Relaxed structures from a DFT study of a Si vacancy near the interface of SiO2 on Si(110)

They can include metastable forms and reference structures, such as a clean host or a free molecule. Learned potentials proposed many of the starting structures, and made any amorphous part.

A periodic cell (H6O73Si151, charge +1, net moment 1 μB), relaxed in r2SCAN:
230
Lattice="10.8886 0 0 0 11.5491 0 -0.1241 0.8352 31.0585" pbc="T T T"
Si 1.525 4.096 0.537
Si 1.505 0.32 0.628
Si 7.926 2.16 0.639
Si 2.871 6.044 0.694
Si 7.957 6.086 0.658
Si 1.441 7.895 0.69
Si 2.723 9.869 0.72
Si 6.629 0.209 0.842
Si 2.915 2.203 0.779
Si 8.07 9.926 0.818
Si 6.679 4.134 0.903
Si 6.684 8.039 0.874
Si 9.503 2.205 2.448
Si 0.032 4.117 2.443
Si 0.016 0.304 2.511
Si 9.518 6.04 2.47
Si -0.003 7.955 2.571
Si 9.549 9.91 2.631
Si 4.077 6.037 2.718
Si 3.992 9.886 2.709
Si 5.351 0.248 2.777
Si 4.061 2.211 2.807
Si 5.382 7.995 2.794
Si 5.413 4.12 2.854
Si 1.297 0.291 4.525
Si 8.187 2.201 4.47
Si 1.29 4.128 4.483
Si 8.19 6.042 4.485
Si 6.827 0.272 4.588
Si 2.645 2.213 4.635
Si 2.662 6.038 4.577
Si 1.301 7.958 4.552
Si 6.832 7.975 4.616
Si 2.631 9.899 4.595
Si 8.193 9.899 4.569
Si 6.841 4.123 4.693
Si 9.496 2.206 6.438
Si 10.854 4.128 6.437
Si 5.428 0.281 6.483
Si 10.859 0.286 6.475
Si 4.068 2.212 6.516
Si 4.069 6.04 6.484
Si 9.491 6.044 6.457
Si -0.025 7.956 6.498
Si 5.423 7.973 6.505
Si 4.056 9.907 6.477
Si 9.521 9.897 6.507
Si 5.445 4.124 6.626
Si 1.352 0.295 8.395
Si 6.769 0.278 8.408
Si 2.724 2.22 8.429
Si 8.119 2.207 8.371
Si 1.347 4.129 8.362
Si 2.742 6.027 8.416
Si 8.119 6.047 8.393
Si 1.373 7.968 8.406
Si 6.766 7.974 8.431
Si 2.709 9.902 8.414
Si 8.123 9.898 8.396
Si 6.768 4.127 8.637
Si 9.5 2.224 10.265
Si -0.02 4.141 10.28
Si 9.513 6.068 10.275
Si -0.008 7.989 10.31
Si 4.053 9.896 10.345
Si 9.495 9.9 10.297
Si -0.032 11.807 10.31
Si 5.407 11.818 10.319
Si 4.063 2.209 10.378
Si 4.086 6.034 10.373
Si 5.42 7.973 10.359
Si 5.451 4.096 10.714
Si 8.207 2.082 12.198
Si 2.635 2.17 12.224
Si 1.328 4.136 12.201
Si 2.662 6.081 12.217
Si 8.212 6.143 12.211
Si 8.185 9.897 12.238
Si 1.303 11.801 12.235
Si 6.763 11.812 12.228
Si 1.315 8.008 12.251
Si 6.778 8 12.278
Si 2.701 9.9 12.271
Si 5.454 4.095 13.7
Si 4.088 2.197 14.045
Si 4.113 6.056 14.044
Si 9.52 2.215 14.115
Si -0.02 4.138 14.118
Si 9.517 6.081 14.137
Si 5.413 11.817 14.143
Si -0.004 7.996 14.191
Si 5.421 7.992 14.204
Si 4.039 9.902 14.217
Si 9.489 9.898 14.189
Si -0.024 11.802 14.161
Si 6.774 4.102 15.749
Si 1.487 4.107 15.923
Si 2.812 2.182 16.015
Si 8.188 2.214 16.021
Si 2.756 6.049 15.965
Si 8.058 6.05 15.965
Si 6.779 11.859 16.046
Si 1.341 7.972 16.128
Si 8.069 9.909 16.063
Si 1.354 11.864 16.078
Si 6.699 7.99 16.193
Si 2.693 9.905 16.171
Si 5.483 4.114 17.783
Si 0.196 4.194 17.814
Si 9.521 5.936 17.77
Si 9.65 2.342 17.912
Si 4.05 5.968 17.907
Si 9.441 9.968 17.946
Si 4.156 2.196 17.952
Si 10.701 7.956 17.959
Si -0.026 11.836 18.013
Si 5.474 11.796 18.001
Si 5.277 7.931 18.162
Si 3.998 9.981 18.175
H 3.259 2.296 19.141
O 6.485 4.142 19.093
O 8.705 5.532 19.15
O 8.712 2.778 19.196
O 0.989 4.333 19.264
O 3.149 5.832 19.269
O 6.477 11.713 19.302
O 8.581 10.096 19.351
O 0.876 11.639 19.375
O 3.128 10.299 19.547
O 6.069 7.633 19.591
Si 7.996 4.162 19.662
Si 1.928 5.298 20.177
Si 7.457 10.839 20.249
Si 0.292 7.904 20.255
Si 1.754 10.672 20.346
O 1.105 6.575 20.725
O 1.026 9.277 20.699
H 9.858 7.88 20.902
Si 6.097 8.172 21.117
O 6.66 9.688 21.055
O 8.104 4.187 21.247
O 8.096 11.873 21.308
O 2.485 4.481 21.436
O 1.923 11.449 21.736
O 4.616 8.226 21.784
O 6.967 7.196 22.089
O 4.938 3.956 22.344
O 3.083 2.078 22.362
Si 3.342 3.666 22.513
Si 8.661 4.59 22.698
Si 7.691 0.81 22.802
O 6.614 2.005 22.784
O 9.162 6.138 22.791
Si 2.06 0.97 22.944
O 9.895 3.663 23.141
Si 8.091 7.263 23.277
O 0.687 1.693 23.405
Si 6.064 3.396 23.384
Si 4.433 8.332 23.395
O 8.406 8.859 23.43
O 9.017 1.223 23.6
O 7.338 4.37 23.624
O 6.979 11.141 23.554
O 3.196 9.281 23.765
Si 10.181 2.279 23.943
O 2.914 4.041 24.039
O 4.101 6.857 23.997
O 5.814 8.899 24.039
Si 7.218 9.697 24.195
O 2.653 11.769 24.253
O 0.769 10.054 24.621
H 0.346 9.194 24.678
O 5.31 3.241 24.819
O 7.829 6.855 24.844
Si 2.367 10.255 24.762
Si 3.868 3.783 25.335
O 10.118 2.572 25.543
Si 3.598 6.689 25.533
O 1.995 6.959 25.636
O 7.601 9.917 25.749
O 10.286 7.18 25.934
O 9.075 4.901 26.138
O 3.983 5.218 26.087
Si 8.808 6.494 26.088
O 3.228 2.672 26.301
O 2.855 10.012 26.293
H 6.699 12.252 26.293
O 4.361 7.829 26.376
Si 9.465 3.45 26.737
Si 0.808 7.035 26.728
Si 6.777 10.877 26.782
O 5.308 10.267 26.951
Si 4.069 9.267 27.063
O 8.133 2.808 27.414
O 8.128 7.047 27.443
O 1.364 1.292 27.598
Si 2.641 2.267 27.737
O 0.881 5.749 27.676
O 1.032 8.294 27.705
O 10.482 3.575 27.997
O 7.479 10.839 28.24
O 9.859 12.012 28.37
O 2.178 3.615 28.517
O 9.695 9.404 28.518
O 3.742 1.475 28.628
Si 0.798 4.452 28.611
O 3.859 8.902 28.633
O 7.368 4.955 28.733
Si 7.453 3.357 28.78
Si 7.411 6.554 28.797
Si 0.535 12.111 28.772
O 5.934 2.832 28.868
O 5.904 7.144 28.883
Si 0.369 9.167 28.873
Si 8.931 10.783 28.895
O 1.113 10.606 28.956
Si 4.753 8 29.64
Si 4.806 2.046 29.699
O 8.302 2.92 30.108
O 8.287 6.981 30.11
O 0.665 1.328 30.2
O 0.559 4.86 30.163
O 0.484 8.49 30.337
O 3.756 7.001 30.443
O 8.847 10.865 30.505
O 5.525 0.881 30.562
H 3.545 10.704 30.64
O 4.011 3.024 30.719
O 5.504 8.997 30.668
H 5.553 5.034 30.867

A periodic cell (H6O73Si151, charge +1, net moment 1 μB), relaxed in r2SCAN:
230
Lattice="10.8886 0 0 0 11.5491 0 -0.1241 0.8352 31.0585" pbc="T T T"
Si 1.532 4.095 0.538
Si 1.526 0.324 0.62
Si 7.947 2.161 0.637
Si 2.875 6.046 0.689
Si 7.969 6.091 0.673
Si 1.446 7.902 0.681
Si 2.738 9.869 0.722
Si 6.639 0.217 0.845
Si 2.928 2.208 0.783
Si 8.085 9.938 0.81
Si 6.692 4.136 0.866
Si 6.7 8.046 0.871
Si 9.519 2.2 2.45
Si 0.04 4.12 2.449
Si 0.033 0.299 2.502
Si 9.526 6.043 2.511
Si 0.006 7.958 2.57
Si 9.556 9.912 2.63
Si 4.084 6.042 2.71
Si 4.007 9.881 2.713
Si 5.357 0.251 2.779
Si 4.071 2.215 2.808
Si 5.423 4.125 2.804
Si 5.4 7.992 2.794
Si 1.317 0.28 4.517
Si 8.2 2.19 4.466
Si 1.297 4.131 4.49
Si 1.308 7.956 4.55
Si 6.825 0.269 4.593
Si 2.652 2.212 4.638
Si 6.853 4.12 4.627
Si 2.671 6.041 4.573
Si 8.206 6.039 4.553
Si 6.842 7.966 4.623
Si 2.651 9.887 4.603
Si 8.192 9.897 4.567
Si 9.519 2.19 6.433
Si 10.859 4.125 6.45
Si -0.015 0.264 6.462
Si 5.429 0.273 6.498
Si 4.067 2.212 6.52
Si 5.458 4.127 6.521
Si 4.072 6.037 6.477
Si -0.023 7.956 6.499
Si 5.449 7.955 6.518
Si 4.071 9.883 6.497
Si 9.523 9.89 6.497
Si 9.505 6.045 6.571
Si 1.359 0.263 8.389
Si 6.8 0.267 8.403
Si 2.695 2.197 8.429
Si 8.157 2.191 8.364
Si 1.324 4.136 8.382
Si 6.808 4.122 8.449
Si 2.715 6.036 8.402
Si 1.344 7.949 8.414
Si 6.805 7.96 8.45
Si 2.718 9.871 8.43
Si 8.155 9.888 8.409
Si 8.169 6.04 8.603
Si 4.065 2.179 10.331
Si 9.519 2.192 10.285
Si -0.026 4.128 10.337
Si 5.426 4.106 10.335
Si 4.068 6.03 10.327
Si 9.533 9.891 10.31
Si -0.003 11.814 10.308
Si 5.445 11.809 10.318
Si 5.445 7.938 10.356
Si -0.001 7.961 10.372
Si 4.082 9.901 10.363
Si 9.512 6.066 10.668
Si 2.716 2.161 12.24
Si 8.163 2.176 12.204
Si 1.383 4.098 12.201
Si 2.713 6.045 12.236
Si 8.199 9.888 12.241
Si 1.342 11.809 12.24
Si 6.775 11.803 12.242
Si 6.738 4.039 12.257
Si 1.391 7.999 12.258
Si 6.725 8.102 12.299
Si 2.737 9.907 12.283
Si 9.452 6.081 13.67
Si -0.047 4.142 14.043
Si 4.07 2.161 14.139
Si 9.531 2.193 14.098
Si 4.086 6.053 14.138
Si -0.033 7.948 14.12
Si 5.405 4.094 14.171
Si 5.421 7.974 14.238
Si 4.044 9.916 14.237
Si 9.52 9.89 14.177
Si -0.009 11.814 14.164
Si 5.438 11.81 14.17
Si 8.107 6.049 15.694
Si 1.434 4.124 15.899
Si 8.216 2.201 16.025
Si 6.811 4.11 16.036
Si 2.712 6.062 16.026
Si 8.087 9.9 16.043
Si 2.743 2.164 16.052
Si 1.268 7.938 16.124
Si 1.319 11.84 16.105
Si 6.798 11.851 16.069
Si 6.746 7.962 16.182
Si 2.652 9.873 16.174
Si 9.5 5.93 17.604
Si 0.168 4.191 17.808
Si 9.632 2.331 17.927
Si 4.112 2.192 17.983
Si 5.46 4.115 17.994
Si 4.025 5.979 17.97
Si 10.65 7.944 17.965
Si 9.413 9.962 17.952
Si -0.049 11.82 18.045
Si 5.444 11.793 17.996
Si 5.307 7.915 18.166
Si 3.987 9.953 18.164
O 8.43 5.506 18.794
O 8.597 2.78 19.134
H 3.227 2.226 19.186
O 0.983 4.365 19.24
O 3.098 5.935 19.325
O 8.51 10.083 19.328
O 6.41 11.711 19.325
O 6.341 4.096 19.397
O 0.88 11.621 19.386
O 3.127 10.264 19.548
Si 7.942 4.19 19.618
O 6.086 7.648 19.607
Si 1.884 5.325 20.196
Si 7.421 10.846 20.247
Si 0.244 7.902 20.262
Si 1.757 10.65 20.351
O 1.014 9.26 20.698
O 1.01 6.558 20.766
H 9.799 7.921 20.889
O 8.4 4.375 21.127
Si 6.104 8.182 21.134
O 6.647 9.705 21.088
O 8.101 11.881 21.28
O 2.445 4.48 21.437
O 1.933 11.435 21.739
O 4.619 8.226 21.792
O 6.987 7.222 22.112
O 3.086 2.08 22.347
O 4.92 3.985 22.294
Si 3.333 3.672 22.496
O 6.638 2.064 22.697
Si 8.753 4.681 22.657
Si 7.699 0.855 22.762
O 9.223 6.23 22.844
Si 2.065 0.972 22.935
O 9.941 3.728 23.166
Si 6.083 3.453 23.303
Si 8.102 7.313 23.309
O 0.695 1.709 23.39
Si 4.431 8.355 23.4
O 9.025 1.286 23.549
O 7.357 4.44 23.463
O 8.394 8.912 23.456
O 6.979 11.209 23.546
O 3.176 9.284 23.762
Si 10.198 2.318 23.929
O 2.939 4.041 24.033
O 4.124 6.877 24.005
O 5.798 8.965 24.039
Si 7.202 9.764 24.196
O 2.657 11.78 24.251
O 0.769 10.075 24.65
H 0.345 9.216 24.703
O 5.371 3.304 24.762
Si 2.369 10.267 24.769
O 7.823 6.885 24.867
Si 3.92 3.799 25.312
O 10.123 2.579 25.534
Si 3.62 6.701 25.539
O 2.016 6.964 25.645
O 7.583 9.99 25.749
O 10.3 7.183 25.926
O 9.071 4.908 26.129
O 4.015 5.227 26.078
Si 8.819 6.505 26.094
H 6.632 0.751 26.314
O 3.313 2.673 26.286
O 2.877 10.023 26.294
O 4.382 7.842 26.382
Si 9.476 3.46 26.73
Si 0.819 7.048 26.726
Si 6.762 10.928 26.801
O 5.317 10.275 27.008
Si 4.079 9.273 27.079
O 8.149 2.815 27.414
O 8.161 7.06 27.46
O 1.404 1.309 27.573
Si 2.684 2.284 27.712
O 0.886 5.774 27.689
O 1.033 8.318 27.691
O 10.504 3.585 27.979
O 7.501 10.91 28.24
O 9.894 12.047 28.363
O 2.207 3.638 28.473
O 9.704 9.444 28.511
O 3.767 1.493 28.625
Si 0.819 4.46 28.599
O 3.856 8.884 28.642
O 7.413 4.964 28.742
Si 7.479 3.364 28.785
Si 7.442 6.563 28.812
Si 0.574 12.134 28.753
O 5.955 2.853 28.877
O 5.929 7.145 28.892
Si 0.378 9.193 28.862
O 1.138 10.623 28.938
Si 8.953 10.829 28.891
Si 4.768 7.993 29.646
Si 4.822 2.066 29.703
O 8.327 2.912 30.108
O 8.314 6.994 30.128
O 0.713 1.347 30.182
O 0.581 4.844 30.157
O 0.49 8.514 30.326
O 3.776 6.99 30.45
O 8.867 10.903 30.502
O 5.535 0.897 30.566
H 3.564 10.701 30.645
O 4.02 3.041 30.718
O 5.514 8.998 30.67
H 5.598 5.036 30.803

A periodic cell (H6O73Si151, charge +2), relaxed in r2SCAN:
230
Lattice="10.8886 0 0 0 11.5491 0 -0.1241 0.8352 31.0585" pbc="T T T"
Si 1.524 4.093 0.526
Si 1.503 0.315 0.603
Si 7.924 2.154 0.618
Si 7.956 6.08 0.639
Si 2.868 6.042 0.675
Si 1.438 7.894 0.665
Si 2.722 9.865 0.693
Si 6.629 0.204 0.826
Si 2.912 2.196 0.76
Si 8.071 9.922 0.799
Si 6.675 4.129 0.861
Si 6.686 8.035 0.857
Si 9.502 2.197 2.425
Si 0.029 4.112 2.428
Si 9.519 6.037 2.449
Si 0.014 0.296 2.487
Si -0.005 7.953 2.548
Si 9.545 9.906 2.615
Si 4.073 6.038 2.698
Si 3.99 9.882 2.684
Si 5.348 0.242 2.76
Si 4.057 2.203 2.788
Si 5.401 4.115 2.801
Si 5.38 7.992 2.776
Si 8.183 2.191 4.44
Si 1.293 0.281 4.499
Si 1.287 4.125 4.467
Si 8.186 6.043 4.455
Si 1.299 7.961 4.526
Si 6.817 0.265 4.573
Si 2.635 2.203 4.61
Si 6.843 4.119 4.622
Si 2.653 6.038 4.552
Si 6.825 7.974 4.598
Si 2.631 9.895 4.571
Si 8.188 9.895 4.551
Si 10.857 0.277 6.449
Si 9.498 2.195 6.405
Si 10.848 4.122 6.417
Si 9.498 6.048 6.419
Si 5.418 0.27 6.47
Si 4.055 2.199 6.491
Si 5.417 4.119 6.513
Si 4.057 6.047 6.459
Si 5.415 7.975 6.487
Si 10.861 7.959 6.468
Si 4.037 9.9 6.466
Si 9.513 9.896 6.488
Si 8.131 2.187 8.335
Si 1.333 4.122 8.349
Si 8.119 6.062 8.338
Si 1.327 0.289 8.382
Si 6.762 0.272 8.394
Si 2.703 2.209 8.401
Si 2.717 6.026 8.386
Si 1.344 7.961 8.395
Si 6.761 7.983 8.411
Si 2.685 9.897 8.41
Si 8.126 9.899 8.386
Si 6.796 4.124 8.459
Si 9.489 6.027 10.243
Si 9.472 2.221 10.266
Si -0.023 4.119 10.279
Si 4.066 6.063 10.346
Si -0.031 7.976 10.325
Si 5.409 7.991 10.335
Si 4.032 9.904 10.341
Si 9.488 9.898 10.3
Si -0.042 11.816 10.316
Si 5.409 11.813 10.313
Si 4.059 2.194 10.352
Si 5.397 4.122 10.35
Si 8.158 2.142 12.203
Si 2.659 2.192 12.231
Si 1.322 4.132 12.207
Si 2.675 6.059 12.225
Si 8.234 6.214 12.208
Si 8.179 9.905 12.243
Si 1.31 11.816 12.24
Si 6.751 11.821 12.237
Si 1.313 7.983 12.26
Si 6.728 8.009 12.282
Si 2.685 9.896 12.276
Si 4.08 2.182 14.088
Si 9.495 2.211 14.114
Si -0.022 4.116 14.131
Si 5.415 4.107 14.08
Si 4.096 6.074 14.086
Si 9.491 6.038 14.164
Si -0.026 7.979 14.195
Si 5.407 8.005 14.236
Si 4.015 9.906 14.231
Si 9.485 9.894 14.194
Si -0.033 11.81 14.165
Si 5.411 11.809 14.164
Si 1.463 4.103 15.958
Si 6.797 4.094 15.98
Si 2.736 6.044 16.004
Si 8.059 6.061 16.014
Si 2.787 2.176 16.061
Si 8.204 2.192 16.053
Si 8.075 9.908 16.077
Si 1.325 11.859 16.104
Si 6.776 11.853 16.069
Si 1.308 7.96 16.159
Si 6.698 7.997 16.215
Si 2.663 9.898 16.184
Si 9.512 5.942 17.82
Si 0.182 4.193 17.866
Si 4.129 2.178 18.005
Si 9.641 2.333 17.952
Si 5.451 4.109 17.963
Si 4.03 5.984 17.958
Si 10.699 7.956 18.016
Si 9.432 9.962 17.972
Si 5.46 11.788 18.018
Si -0.037 11.83 18.056
Si 5.277 7.935 18.183
Si 3.983 9.971 18.185
O 8.621 5.524 19.144
H 3.21 2.222 19.181
O 8.622 2.773 19.167
O 6.4 4.139 19.307
O 0.996 4.331 19.3
O 3.085 5.922 19.292
O 6.454 11.701 19.318
O 8.554 10.087 19.359
O 0.877 11.617 19.4
O 6.079 7.649 19.601
O 3.126 10.284 19.559
Si 7.965 4.153 19.723
Si 1.911 5.318 20.222
Si 0.283 7.914 20.318
Si 7.444 10.839 20.27
Si 1.765 10.666 20.381
O 1.049 6.56 20.79
O 1.044 9.273 20.754
H 9.835 7.923 20.935
Si 6.102 8.171 21.137
O 6.654 9.693 21.083
O 8.229 4.157 21.282
O 8.098 11.883 21.305
O 2.524 4.499 21.448
O 1.956 11.466 21.748
O 4.618 8.212 21.79
O 6.985 7.194 22.092
O 3.115 2.094 22.368
O 4.97 3.977 22.362
Si 3.377 3.681 22.531
Si 8.722 4.601 22.744
Si 7.715 0.827 22.806
O 6.634 2.018 22.791
O 9.191 6.16 22.809
Si 2.099 0.984 22.96
O 9.963 3.701 23.211
Si 8.102 7.27 23.289
O 0.727 1.701 23.427
Si 6.095 3.409 23.402
Si 4.437 8.333 23.403
O 8.413 8.865 23.441
O 9.055 1.251 23.57
O 7.376 4.375 23.634
O 7.013 11.158 23.566
O 3.196 9.277 23.767
Si 10.221 2.286 23.965
O 4.118 6.856 24.006
O 5.819 8.918 24.028
O 2.942 4.051 24.053
Si 7.226 9.708 24.202
O 2.698 11.774 24.259
O 0.778 10.092 24.606
H 0.336 9.245 24.687
O 5.34 3.255 24.835
O 7.829 6.853 24.849
Si 2.377 10.264 24.762
Si 3.896 3.792 25.351
Si 3.613 6.69 25.542
O 10.133 2.544 25.568
O 2.009 6.952 25.638
O 7.591 9.918 25.761
O 10.293 7.17 25.923
O 9.085 4.89 26.13
O 4.006 5.225 26.105
Si 8.817 6.484 26.082
H 6.695 0.711 26.294
O 3.249 2.677 26.307
O 2.848 10.009 26.296
O 4.373 7.84 26.375
Si 9.469 3.441 26.739
Si 0.813 7.028 26.719
Si 6.768 10.886 26.788
O 5.297 10.283 26.963
Si 4.066 9.273 27.065
O 8.128 2.803 27.402
O 8.14 7.037 27.438
O 1.365 1.291 27.581
Si 2.642 2.265 27.731
O 0.882 5.744 27.673
O 1.029 8.29 27.694
O 10.474 3.572 28.007
O 7.47 10.848 28.247
O 9.856 12.012 28.354
O 2.174 3.608 28.519
O 9.688 9.406 28.503
O 3.732 1.466 28.631
Si 0.795 4.449 28.607
O 3.851 8.897 28.632
O 7.366 4.949 28.732
Si 7.449 3.35 28.766
Si 7.415 6.548 28.785
Si 0.532 12.11 28.751
O 5.93 2.824 28.857
O 5.909 7.143 28.875
Si 0.362 9.166 28.855
O 1.108 10.604 28.945
Si 8.929 10.786 28.883
Si 4.753 7.993 29.628
Si 4.803 2.04 29.689
O 8.3 2.907 30.093
O 8.293 6.979 30.099
O 0.661 1.327 30.182
O 0.555 4.86 30.16
O 0.474 8.488 30.322
O 3.761 6.988 30.434
O 8.859 10.866 30.497
O 5.521 0.874 30.555
H 3.55 10.701 30.62
O 4.017 3.021 30.715
O 5.498 8.991 30.662
H 5.559 5.028 30.817

A periodic cell (H6O73Si151, charge +2), relaxed in r2SCAN:
230
Lattice="10.8886 0 0 0 11.5491 0 -0.1241 0.8352 31.0585" pbc="T T T"
Si 1.534 4.098 0.523
Si 1.521 0.324 0.599
Si 7.939 2.16 0.619
Si 7.967 6.089 0.642
Si 2.875 6.048 0.676
Si 1.447 7.904 0.66
Si 2.736 9.871 0.696
Si 6.638 0.214 0.829
Si 2.923 2.207 0.761
Si 6.686 4.136 0.844
Si 8.083 9.934 0.795
Si 6.699 8.044 0.851
Si 9.517 2.201 2.427
Si 0.039 4.118 2.427
Si 0.029 0.3 2.483
Si 9.532 6.044 2.46
Si 0.004 7.961 2.547
Si 9.554 9.915 2.613
Si 4.085 6.045 2.696
Si 4.005 9.885 2.688
Si 5.356 0.252 2.762
Si 4.068 2.213 2.787
Si 5.417 4.123 2.781
Si 5.396 7.997 2.774
Si 8.202 2.19 4.443
Si 1.31 0.282 4.495
Si 1.301 4.13 4.463
Si 8.2 6.043 4.475
Si 1.312 7.965 4.521
Si 6.825 0.273 4.573
Si 2.647 2.208 4.613
Si 6.853 4.119 4.597
Si 2.667 6.043 4.555
Si 6.843 7.973 4.597
Si 2.649 9.896 4.577
Si 8.195 9.903 4.551
Si 9.52 2.188 6.411
Si -0.026 4.118 6.423
Si -0.004 0.269 6.451
Si 5.429 0.274 6.478
Si 4.064 2.21 6.489
Si 5.445 4.123 6.483
Si 4.071 6.044 6.454
Si 9.525 6.05 6.45
Si -0.018 7.969 6.47
Si 5.44 7.966 6.487
Si 4.066 9.891 6.468
Si 9.525 9.9 6.483
Si 8.154 2.184 8.34
Si 1.343 4.136 8.348
Si 1.374 0.268 8.384
Si 6.788 0.267 8.39
Si 2.717 2.203 8.415
Si 6.802 4.11 8.396
Si 2.722 6.044 8.386
Si 8.135 6.045 8.412
Si 1.357 7.96 8.38
Si 6.788 7.978 8.416
Si 2.735 9.878 8.416
Si 8.153 9.894 8.393
Si 4.079 2.193 10.341
Si 9.519 2.175 10.256
Si -0.011 4.095 10.307
Si 5.442 4.148 10.306
Si 9.577 6.043 10.273
Si 4.064 6.053 10.322
Si -0.004 7.98 10.343
Si 9.521 9.9 10.302
Si 0.008 11.809 10.303
Si 5.441 11.812 10.317
Si 5.469 7.939 10.361
Si 4.086 9.89 10.365
Si 2.708 2.191 12.243
Si 8.199 2.165 12.203
Si 1.358 4.123 12.21
Si 2.709 6.051 12.235
Si 8.2 9.882 12.245
Si 1.348 11.817 12.243
Si 6.77 11.795 12.243
Si 6.706 3.969 12.26
Si 1.356 7.98 12.262
Si 6.773 8.035 12.311
Si 2.719 9.895 12.28
Si 9.431 6.071 13.987
Si 4.082 2.181 14.135
Si 9.533 2.185 14.122
Si -0.055 4.135 14.077
Si 4.076 6.079 14.144
Si 5.418 4.14 14.207
Si -0.049 7.96 14.154
Si 5.433 7.984 14.237
Si 4.04 9.913 14.231
Si 9.511 9.901 14.19
Si 0.001 11.813 14.176
Si 5.432 11.817 14.172
Si 1.433 4.13 15.929
Si 8.054 6.061 15.887
Si 8.211 2.195 16.044
Si 2.711 6.068 16.04
Si 2.758 2.18 16.07
Si 6.794 4.095 16.098
Si 8.082 9.908 16.061
Si 1.334 11.851 16.114
Si 6.785 11.854 16.081
Si 1.272 7.948 16.155
Si 6.711 7.993 16.218
Si 2.662 9.882 16.183
Si 9.504 5.941 17.735
Si 0.168 4.19 17.849
Si 9.63 2.33 17.946
Si 4.098 2.186 18.024
Si 4.017 5.987 17.992
Si 10.665 7.961 18.002
Si 9.417 9.97 17.967
Si 5.44 11.794 18.016
Si 5.439 4.109 18.051
Si -0.042 11.825 18.058
Si 5.286 7.93 18.19
Si 3.98 9.958 18.183
O 8.491 5.516 18.965
O 8.574 2.771 19.131
H 3.185 2.19 19.205
O 0.994 4.35 19.273
O 3.067 5.966 19.327
O 8.524 10.101 19.343
O 6.42 11.713 19.329
O 6.345 4.113 19.431
O 0.87 11.615 19.404
O 6.089 7.657 19.61
O 3.115 10.268 19.555
Si 7.943 4.164 19.691
Si 1.884 5.331 20.224
Si 0.247 7.914 20.307
Si 7.427 10.856 20.265
Si 1.756 10.657 20.378
O 1.023 9.265 20.74
O 0.994 6.554 20.79
H 9.793 7.94 20.91
Si 6.106 8.186 21.143
O 6.653 9.708 21.091
O 8.378 4.248 21.209
O 8.1 11.899 21.29
O 2.481 4.5 21.45
O 1.951 11.454 21.748
O 4.619 8.228 21.791
O 6.991 7.215 22.103
O 4.945 3.995 22.328
O 3.104 2.096 22.355
Si 3.357 3.685 22.518
O 6.635 2.054 22.739
Si 8.761 4.652 22.712
Si 7.71 0.858 22.784
O 9.217 6.212 22.824
Si 2.089 0.985 22.951
O 9.977 3.74 23.223
Si 6.094 3.446 23.349
Si 8.107 7.301 23.301
O 0.716 1.709 23.407
Si 4.436 8.354 23.403
O 7.375 4.421 23.535
O 8.406 8.898 23.453
O 9.043 1.295 23.553
O 7.007 11.197 23.556
O 3.187 9.288 23.766
Si 10.221 2.312 23.956
O 2.945 4.051 24.048
O 4.128 6.874 24.004
O 5.812 8.955 24.029
Si 7.217 9.749 24.201
O 2.686 11.785 24.257
O 0.775 10.099 24.626
H 0.337 9.249 24.708
O 5.366 3.296 24.798
Si 2.375 10.275 24.768
O 7.828 6.87 24.856
Si 3.917 3.805 25.334
Si 3.621 6.704 25.539
O 10.141 2.555 25.562
O 2.018 6.965 25.636
O 7.583 9.967 25.758
O 10.301 7.176 25.914
O 9.082 4.897 26.124
O 4.016 5.236 26.094
Si 8.823 6.493 26.083
H 6.654 0.742 26.304
O 3.295 2.68 26.298
O 2.863 10.025 26.298
O 4.382 7.852 26.373
Si 9.478 3.451 26.735
Si 0.82 7.04 26.715
Si 6.761 10.919 26.797
O 5.306 10.287 27
Si 4.072 9.28 27.073
O 8.142 2.809 27.403
O 8.157 7.05 27.443
O 1.39 1.305 27.569
Si 2.668 2.279 27.718
O 0.889 5.761 27.673
O 1.028 8.308 27.684
O 10.489 3.584 27.997
O 7.487 10.895 28.245
O 9.879 12.037 28.35
O 2.194 3.626 28.495
O 9.695 9.432 28.502
O 3.749 1.481 28.629
Si 0.811 4.459 28.598
O 3.849 8.888 28.636
O 7.395 4.958 28.733
Si 0.558 12.126 28.742
Si 7.468 3.359 28.769
Si 7.432 6.557 28.79
Si 0.37 9.184 28.849
O 5.946 2.84 28.863
O 5.923 7.146 28.877
O 1.125 10.617 28.935
Si 8.945 10.817 28.88
Si 4.764 7.993 29.63
Si 4.817 2.056 29.691
O 8.318 2.91 30.094
O 8.309 6.992 30.102
O 0.691 1.341 30.173
O 0.572 4.862 30.153
O 0.484 8.505 30.316
O 3.777 6.989 30.442
O 8.872 10.894 30.495
O 5.529 0.888 30.558
H 3.567 10.703 30.625
O 4.027 3.037 30.713
O 5.51 8.998 30.657
H 5.589 5.036 30.785
